Relaxed structures: amorphous As31Sb17Si9Te43

A learned potential made each cell by melting and quenching, and set its density. DFT then relaxed only the atoms.

A cell of the glass (As25Sb13Si7Te34), relaxed in r2SCAN-D3:
79
Lattice="13.6104 0 0 0 13.6104 0 0 0 13.6104" pbc="T T T"
Te 12.681 13.376 0.14
Sb 1.793 3.831 0.257
As 7.445 5.937 0.273
As 9.833 6.511 0.444
Te 5.319 12.623 0.604
Si 1.58 13.459 0.592
Sb 0.308 9.99 0.711
Te 12.175 3.444 0.808
Te 7.486 9.3 0.934
Te 8.209 2.469 1.053
Te 0.749 7.414 1.721
Sb 8.228 12.108 1.899
As 2.113 1.721 1.953
Si 5.122 3.659 1.968
As 9.839 8.453 1.951
As 10.688 5.04 2.227
Te 2.099 11.605 2.244
As 7.292 4.54 2.329
Sb 11.76 1.165 2.484
Te 3.443 5.353 2.844
Sb 4.826 1.182 2.912
Te 10.812 11.545 3.197
Te 12.227 6.87 3.406
As 6.373 8.952 3.432
Te 8.039 1.001 3.468
As 0.542 1.064 3.736
As 6.679 11.218 4.332
Te 8.747 7.961 4.369
Te 2.138 9.594 5.042
As 11.368 3.04 5.08
As 0.217 3.111 5.086
Te 3.807 2.212 5.535
As 7.628 3.37 5.525
Sb 9.287 10.669 5.454
As 2.731 12.121 5.581
Sb 3.539 4.998 5.67
As 4.429 8.54 5.705
Te 6.272 5.63 5.86
Te 12.169 9.216 5.946
As 10.778 5.166 6.287
Si 5.679 10.44 6.382
As 6.499 1.373 6.623
Te 0.431 12.82 6.706
Si 10.423 2.019 7.033
Te 8.908 0.015 7.13
Sb 0.99 1.881 7.396
As 9.021 3.895 7.537
As 4.23 11.937 7.517
As 13.043 7.827 7.95
Te 7.424 9.469 7.87
As 12.552 5.308 8.016
As 3.539 7.976 7.979
Te 12.123 1.613 8.852
Sb 5.778 6.755 8.966
Te 6.161 2.225 9.107
As 1.156 10.354 9.053
Te 4.241 4.234 9.213
As 3.641 10.197 9.2
Te 10.881 11.035 9.26
Si 11.447 8.595 9.541
Te 9.413 7.1 9.714
Si 11.21 5.352 10.023
Te 6.67 12.084 10.14
Te 2.044 6.569 10.344
Te 0.467 12.23 10.799
Te 10.208 3.189 10.877
Si 1.064 8.882 10.911
Sb 8.801 10.656 11.211
Te 1.183 2.49 11.448
Te 5.667 8.04 11.536
As 12.432 8.567 11.708
Sb 2.699 0.098 11.829
Te 7.721 4.288 11.796
Te 12.569 5.985 12.077
Sb 6.674 0.417 12.246
As 2.403 9.651 12.687
Sb 3.362 7.096 12.804
Te 9.355 13.003 12.828
Te 4.566 3.471 13.111

A cell of the glass (As24Sb14Si7Te34), relaxed in r2SCAN-D3:
79
Lattice="13.6213 0 0 0 13.6213 0 0 0 13.6213" pbc="T T T"
Te 11.653 2.116 0.116
As 3.679 4.725 0.25
As 1.558 3.279 0.435
Sb 11.146 4.969 0.399
Te 7.352 4.401 0.748
Si 2.147 6.551 0.684
Sb 4.309 12.55 0.804
Te 1.597 13.461 0.764
Sb 7.525 1.646 1.509
Te 5.922 7.829 1.485
Te 7.536 11.733 1.591
Te 10.398 7.774 1.682
As 4.861 1.398 1.766
Te 13.492 10.045 1.926
Sb 10.768 10.967 2.305
Si 3.511 4.567 2.633
As 1.693 3.05 2.942
As 7.212 5.974 2.902
Te 11.524 0.063 2.991
Te 11.26 4.117 3.092
Te 2.648 6.972 3.155
Te 3.695 11.211 3.224
As 0.265 5.06 3.324
Sb 6.295 10.097 3.539
Si 5.386 4.791 4.008
Te 4.988 0.633 4.245
Sb 10.489 6.773 4.237
As 9.465 0.447 4.521
Te 6.728 2.779 4.744
Te 13.048 7.927 4.838
As 7.54 7.771 5.728
As 10.288 10.183 5.726
Te 13.368 1.887 5.837
Te 0.099 4.635 5.964
Te 0.091 11.729 6.035
Te 5.018 8.39 6.062
Te 10.528 2.23 6.16
Si 9.504 12.37 6.203
Sb 4.604 5.568 6.424
Te 7.052 11.663 6.377
Te 2.956 2.022 6.856
As 8.489 9.446 7.284
Si 12.087 10.23 7.273
Te 7.246 5.601 7.362
Sb 3.649 13.034 7.506
Sb 13.052 7.839 7.701
As 7.915 1.958 7.913
Te 10.357 7.057 8.175
Si 1.21 12.553 8.175
As 10.411 13.397 8.201
Te 2.809 9.121 8.704
As 13.548 0.816 8.865
As 1.684 2.58 9.121
Te 5.844 3.018 9.083
As 8.174 13.496 9.249
Te 11.23 11.151 9.443
As 1.2 10.874 9.847
Te 11.74 3.985 9.856
Sb 6.361 8.114 9.905
Sb 8.86 3.407 9.987
As 4.479 13.494 9.987
As 10.047 8.425 10.461
Te 4.607 6.006 10.627
Sb 2.078 7.173 10.646
As 3.201 1.804 10.897
As 13.125 0.232 11.21
As 3.01 11.844 11.206
As 9.114 1.04 11.261
As 13.106 2.692 11.648
Te 8.26 6.735 11.574
Te 12.202 7.665 11.735
Te 6.172 10.293 11.678
Si 1.758 0.126 11.883
Te 6.781 1.35 12.412
Sb 13.105 10.266 12.785
Te 2.472 8.725 13.032
Te 10.531 11.467 13.135
As 0.272 5.328 13.592
Sb 8.015 9.251 13.561

A cell of the glass (As25Sb13Si7Te34), relaxed in r2SCAN-D3:
79
Lattice="13.6104 0 0 0 13.6104 0 0 0 13.6104" pbc="T T T"
Te 13.274 13.097 0.23
Sb 13.318 5.527 0.285
Sb 8.923 10.833 0.394
As 9.796 13.482 0.423
Te 6.173 12.447 0.496
Sb 7.52 1.287 0.805
As 2.138 4.837 1.202
Te 11.786 3.204 1.276
Te 11.122 9.391 1.391
As 1.749 2.474 1.492
Sb 3.621 12.865 1.73
Te 4.218 1.962 2.221
Te 6.886 5.115 2.391
As 0.802 13.152 2.596
As 10.548 4.821 2.946
Te 7.637 10.567 2.884
Te 2.6 9.544 3.01
Te 4.659 6.622 3.09
As 2.131 5.669 3.514
Te 12.692 6.416 3.482
Te 8.173 1.372 3.56
As 0.435 10.931 3.635
Te 10.806 12.261 3.895
Sb 12.592 0.88 3.972
Te 9.141 8.566 4.172
As 5.01 12.221 4.332
Sb 6.617 3.409 4.76
Te 2.082 3.484 4.965
Si 3.988 10.162 5.079
As 10.717 3.626 5.192
As 3.281 0.023 5.45
Sb 11.435 9.499 5.522
Si 1.48 11.988 5.517
Te 5.67 8.387 5.616
Si 12.219 5.426 5.775
As 8.644 4.787 5.913
Sb 7.126 12.528 6.025
Sb 10.141 13.182 6.502
Te 13.531 0.112 6.574
Te 0.762 4.906 6.94
As 2.48 10.403 6.925
Te 6.043 1.228 7.19
Te 11.233 7.159 7.273
As 3.857 12.417 7.53
Te 6.542 10.232 7.59
Te 10.498 10.786 7.868
Si 8.24 4.025 8.118
Te 5.739 4.548 8.194
As 8.69 1.7 8.455
Te 11.405 2.201 8.806
As 8.196 7.42 8.824
Te 2.598 2.38 9.176
Si 2.721 13.481 9.317
As 5.894 6.874 9.401
Te 0.325 8.682 9.379
As 9.48 5.402 9.599
Te 0.433 12.577 9.972
Te 6.786 12.635 10.204
Sb 1.969 6.62 10.448
As 7.807 1.335 10.808
Te 8.105 9.177 10.789
Te 3.987 10.335 10.849
Si 1.46 10.396 10.833
As 4.253 12.93 11.143
Te 0.268 4.53 11.259
Sb 4.291 2.467 11.514
Si 6.574 6.024 11.495
Te 11.384 7.335 11.502
As 9.897 0.128 11.554
Te 11.38 2.297 11.56
As 8.432 4.554 11.653
Sb 11.875 9.953 12.334
Te 4.477 5.074 12.53
As 1.883 2.023 12.644
As 7.236 7.887 12.864
Te 2.124 7.785 13.024
As 2.241 13.247 12.997
As 0.834 10.036 13.076
Sb 9.491 6.414 13.394

A cell of the glass (As24Sb14Si7Te34), relaxed in r2SCAN-D3:
79
Lattice="13.6213 0 0 0 13.6213 0 0 0 13.6213" pbc="T T T"
Te 13.487 4.399 0.048
Te 12.593 0.618 0.208
Sb 11.044 3.052 0.245
Te 7.666 4.039 0.237
As 8.324 7.655 0.766
Sb 12.357 6.809 0.881
Te 0.024 10.738 0.935
Si 5.863 2.518 1.101
Te 9.061 10.204 1.128
As 4.096 9.458 1.26
As 3.87 3.795 1.378
Te 2.294 0 1.807
As 1.812 9.282 2.265
Te 5.439 11.152 2.804
As 10.815 3.203 2.919
Sb 10.886 13.274 2.928
As 2.696 2.31 2.965
Si 12.253 11.015 3.028
Te 6.736 1.357 3.141
Te 10.769 5.831 3.065
As 13.274 2.822 3.218
As 10.95 9.086 3.461
Te 1.09 6.641 3.635
Si 3.362 12.274 3.638
Te 3.798 6.776 4.279
As 2.175 10.376 4.385
As 4.638 2.146 4.488
Sb 12.943 0.689 4.797
As 13.549 11.025 5.038
Te 9.032 12.406 4.971
Te 0.448 4.347 5.165
Si 9.609 9.973 5.219
Te 6.941 4.85 5.29
As 12.672 8.693 5.349
As 7.539 8.806 5.342
Te 3.834 13.616 5.721
Sb 8.933 6.696 6.234
Sb 10.573 1.569 6.282
Si 3.685 7.742 6.679
As 4.824 4.517 6.813
Te 4.28 10.159 7.099
As 6.884 10.473 7.058
Te 7.383 1.734 7.325
Te 11.455 4.08 7.341
Te 10.997 9.439 7.282
Te 1.247 7.678 7.355
Sb 1.326 1.772 8.01
Te 1.328 12.584 8.199
As 4.983 6.467 8.278
Te 11.176 13.319 8.317
Si 5.634 3.086 8.538
Te 8.423 6.852 8.944
Te 3.816 1.557 9.425
Sb 7.913 13.553 9.415
As 6.769 9.785 9.473
Sb 1.266 9.433 9.635
Sb 10.121 4.757 9.782
Te 3.013 5.553 9.806
Te 12.802 5.759 9.776
Te 5.489 12.098 9.787
As 11.11 1.369 10.33
As 6.659 4.139 10.386
Sb 0.152 1.877 10.683
Te 9.038 10.381 10.713
Te 0.813 12.746 10.932
Te 12.761 8.269 11.042
Sb 3.591 8.598 11.167
Sb 7.273 1.796 11.647
Si 4.666 4.618 11.587
As 10.925 13.156 12.068
Te 6.666 7.87 12.334
As 3.418 2.841 12.683
Te 10.12 6.697 12.741
Te 3.447 10.944 12.821
Sb 7.482 11.53 12.8
As 5.101 1.032 12.997
Te 2.56 7.021 13.235
As 8.885 0.198 13.322
As 5.086 6.062 13.462

A cell of the glass (As25Sb13Si7Te34), relaxed in r2SCAN-D3:
79
Lattice="13.6104 0 0 0 13.6104 0 0 0 13.6104" pbc="T T T"
Te 11.856 4.216 0.024
Sb 3.718 8.252 0.351
Te 9.698 7.626 0.634
Te 0.021 8.232 0.626
As 6.124 7.005 0.769
Te 3.914 3.06 0.867
Si 11.648 0.258 1.067
As 10.865 11.697 1.352
Te 6.591 0.467 1.468
As 0.318 0.83 1.605
Te 1.843 4.642 1.834
Te 1.419 12.043 2.015
Sb 4.905 11.57 2.204
As 13.148 6.699 2.668
Te 7.286 10.124 2.693
Te 10.417 1.763 2.804
As 10.591 6.541 2.832
Te 3.22 9.095 2.953
Sb 12.552 10.67 2.966
Sb 8.661 12.859 3.148
Sb 8.038 4.294 3.196
Te 6.017 6.26 3.28
Te 5.961 2.32 3.857
Sb 12.992 1.234 4.093
Te 10.134 8.736 4.272
Te 2.603 4.564 4.594
As 0.421 7.963 4.682
Te 2.604 0.899 4.791
Te 12.032 4.575 5.008
Sb 1.538 11.876 4.976
As 12.515 12.385 5.034
Te 7.237 0.214 5.431
Si 0.602 5.734 5.608
Sb 7.05 9.566 5.565
As 8.449 4.606 5.911
Te 8.997 11.45 6.218
Te 11.99 8.445 6.329
Te 5.984 3.891 6.373
Te 3.851 7.446 6.433
As 9.589 2.407 6.475
Te 4.983 11.306 6.453
As 11.821 3.223 7.238
Sb 2.141 1.809 7.443
As 0.796 5.386 7.989
Sb 3.18 9.699 8.02
As 3.284 5.482 8.09
Te 0.654 13.103 8.062
Te 4.664 0.786 8.572
Sb 6.497 7.817 8.595
Te 11.057 5.282 8.655
Te 8.755 1.953 8.925
Te 0.526 7.852 8.901
Te 10.955 12.158 8.969
Te 9.268 8.231 9.316
Te 6.854 5.127 9.392
Si 2.773 6.934 9.943
Si 9.204 10.633 10.019
As 3.802 12.391 10.144
As 4.388 8.664 10.213
As 6.848 11.069 10.153
Si 9.995 3.713 10.288
Si 1.626 13.311 10.395
As 4.451 2.213 10.845
Te 1.81 2.19 10.944
As 7.215 13.284 11.256
As 8.586 5.259 11.449
Si 11.5 12.5 11.439
As 11.841 2.71 11.479
Te 1.938 5.551 11.79
Te 0.335 11.841 11.988
As 4.848 -0.001 12.068
As 10.141 10.698 12.2
As 6.858 9.938 12.434
As 10.616 0.812 12.56
Sb 11.829 6.83 12.559
Sb 5.209 4.967 12.873
Te 7.612 3.373 12.974
As 4.655 10.74 13.243
As 8.18 11.922 13.168

A cell of the glass (As24Sb14Si7Te34), relaxed in r2SCAN-D3:
79
Lattice="13.6213 0 0 0 13.6213 0 0 0 13.6213" pbc="T T T"
Te 6.156 2.457 0.324
As 10.144 11.647 0.32
Te 11.949 0.035 0.364
Te 7.482 9.869 0.885
Te 3.362 10.316 0.964
As 5.593 11.697 1.124
As 1.657 0.106 1.29
Te 9.44 2.512 1.26
Te 12.652 5.71 1.278
As 0.484 2.326 1.416
As 2.875 3.185 1.678
Te 6.576 6.435 2.166
Sb 3.585 7.449 2.409
As 3.613 0.938 2.593
As 0.279 12.381 2.807
Te 0.821 8.648 2.924
Te 10.774 8.968 3.005
Sb 10.496 6.096 3.089
Sb 7.395 0.61 3.739
Te 10.771 2.702 3.691
Sb 5.885 4.138 3.698
Sb 8.131 9.966 3.651
As 2.098 10.889 3.685
As 13.465 2.535 3.792
Te 5.693 11.981 3.751
Te 9.697 12.526 3.757
Te 3.02 4.7 3.857
As 0.185 0.298 4.719
Te 4.778 8.649 4.813
Te 2.704 0.818 5.034
Te 11.972 5.767 5.463
Sb 13.084 8.426 5.56
Te 7.055 5.699 5.775
Te 1.38 10.917 6.324
As 6.814 0.234 6.361
As 5.633 2.357 6.599
Si 3.074 9.073 6.648
Sb 9.954 12.08 6.645
Te 1.605 6.995 6.786
Te 7.602 10.563 6.947
Sb 9.875 2.806 7
Sb 9.299 8.289 7.097
Si 7.442 3.75 7.354
As 8.75 0.502 7.81
Te 1.269 3.27 7.868
Te 12.74 13.491 8.324
As 11.37 9.396 8.492
Si 4.647 1.724 8.698
Te 4.392 9.392 8.719
Te 3.171 13.312 8.894
Te 4.609 5.531 9.004
As 12.371 5.69 8.965
Si 1.076 1.183 9.285
Si 3.281 3.455 9.354
Te 10.834 3.622 9.574
Te 8.536 7.287 9.611
Sb 7.016 4.254 9.953
Sb 2.25 7.607 9.968
Te 0.603 9.943 9.969
As 11.127 7.513 10.143
As 6.323 1.632 10.321
Si 10.529 10.812 10.343
Te 8.03 11.257 10.496
Si 11.69 12.88 10.526
Te 9.935 0.98 11.241
Te 0.169 5.644 11.187
As 0.67 1.91 11.484
As 2.824 3.054 11.692
Te 5.861 8.199 11.778
As 4.646 1.337 12.119
As 13.51 12.767 12.124
As 3.371 8.138 12.385
As 10.853 9.77 12.483
As 8.429 12.845 12.519
Sb 13.51 10.036 12.653
Sb 6.36 5.434 13.035
Te 9.172 6.351 12.98
Sb 11.008 4.224 13.114
Te 3.048 5.718 13.323
